Relaxed structures: Ta(110) on Ta-ended Ta2N(0001) (ε-Fe2N structure)

The metal film is strained to fit the substrate, and the learned potential PET-MAD placed it. DFT then relaxed the substrate's upper half and the film's two nearest planes, with the rest of the film rigid.

The substrate's slab alone (24 N and 48 Ta atoms), relaxed in r2SCAN+rVV10:
72
Lattice="5.2789 0 0 0 18.2868 0 0 0 28.8714" pbc="T T F"
N 2.64 1.524 5.5
N 0.001 3.048 5.5
N 0 6.095 5.5
N 2.64 7.62 5.5
N 2.64 10.667 5.5
N 0.001 12.191 5.5
N 0 15.239 5.5
N 2.64 16.763 5.5
Ta 3.474 0 6.427
Ta 0.903 1.564 6.427
Ta 3.543 3.007 6.427
Ta 0.834 4.572 6.427
Ta 3.543 6.136 6.427
Ta 0.903 7.578 6.427
Ta 3.474 9.143 6.427
Ta 0.903 10.707 6.427
Ta 3.543 12.15 6.427
Ta 0.834 13.715 6.427
Ta 3.543 15.279 6.427
Ta 0.903 16.722 6.427
N 0 0 7.675
N 2.64 4.571 7.675
N 0 9.143 7.675
N 2.64 13.715 7.675
Ta 1.759 0 8.859
Ta 4.399 1.523 8.859
Ta 1.76 3.049 8.859
Ta 4.398 4.572 8.859
Ta 1.76 6.095 8.859
Ta 4.399 7.62 8.859
Ta 1.759 9.143 8.859
Ta 4.4 10.667 8.859
Ta 1.76 12.192 8.859
Ta 4.398 13.715 8.859
Ta 1.76 15.238 8.859
Ta 4.399 16.764 8.859
N 2.639 1.524 10.122
N 0 3.048 10.122
N 0 6.095 10.122
N 2.639 7.62 10.122
N 2.639 10.667 10.122
N 0 12.191 10.122
N 0 15.239 10.122
N 2.639 16.763 10.122
Ta 3.531 0 11.359
Ta 0.873 1.513 11.36
Ta 3.512 3.058 11.36
Ta 0.891 4.571 11.359
Ta 3.513 6.085 11.36
Ta 0.873 7.63 11.36
Ta 3.531 9.143 11.359
Ta 0.873 10.656 11.36
Ta 3.513 12.202 11.36
Ta 0.891 13.715 11.359
Ta 3.513 15.228 11.36
Ta 0.873 16.773 11.36
N 5.278 0 12.605
N 2.638 4.572 12.605
N 5.278 9.143 12.605
N 2.638 13.715 12.605
Ta 1.844 0 13.723
Ta 4.356 1.597 13.725
Ta 1.717 2.975 13.726
Ta 4.483 4.572 13.723
Ta 1.717 6.168 13.725
Ta 4.356 7.547 13.726
Ta 1.844 9.143 13.723
Ta 4.356 10.74 13.725
Ta 1.717 12.119 13.726
Ta 4.483 13.715 13.723
Ta 1.717 15.312 13.725
Ta 4.356 16.69 13.726

The strained film alone (52 Ta atoms), relaxed in r2SCAN+rVV10:
52
Lattice="5.2789 0 0 0 18.2868 0 0 0 28.8714" pbc="T T F"
Ta 0.591 0.783 15.702
Ta 3.028 2.189 15.702
Ta 0.185 3.596 15.702
Ta 2.622 5.003 15.702
Ta 5.058 6.409 15.702
Ta 2.216 7.816 15.702
Ta 4.652 9.223 15.702
Ta 1.81 10.629 15.702
Ta 4.246 12.036 15.703
Ta 1.404 13.443 15.702
Ta 3.84 14.849 15.702
Ta 0.998 16.256 15.703
Ta 3.434 17.663 15.702
Ta 2.011 0.079 18
Ta 4.447 1.486 18
Ta 1.605 2.892 18
Ta 4.041 4.299 18
Ta 1.199 5.706 18
Ta 3.635 7.112 18
Ta 0.792 8.519 18
Ta 3.229 9.926 18
Ta 0.386 11.332 18
Ta 2.823 12.739 18
Ta 5.259 14.146 18
Ta 2.417 15.553 18
Ta 4.853 16.959 18
Ta 0.589 0.782 20.347
Ta 3.025 2.189 20.347
Ta 0.183 3.595 20.347
Ta 2.619 5.002 20.347
Ta 5.056 6.409 20.347
Ta 2.213 7.816 20.347
Ta 4.649 9.222 20.347
Ta 1.807 10.629 20.347
Ta 4.243 12.036 20.347
Ta 1.401 13.442 20.347
Ta 3.837 14.849 20.347
Ta 0.995 16.256 20.347
Ta 3.431 17.662 20.347
Ta 2.01 0.079 22.677
Ta 4.446 1.485 22.677
Ta 1.604 2.892 22.677
Ta 4.04 4.299 22.677
Ta 1.198 5.705 22.677
Ta 3.634 7.112 22.677
Ta 0.792 8.519 22.677
Ta 3.228 9.925 22.677
Ta 0.386 11.332 22.677
Ta 2.822 12.739 22.677
Ta 5.259 14.146 22.677
Ta 2.416 15.552 22.677
Ta 4.853 16.959 22.677
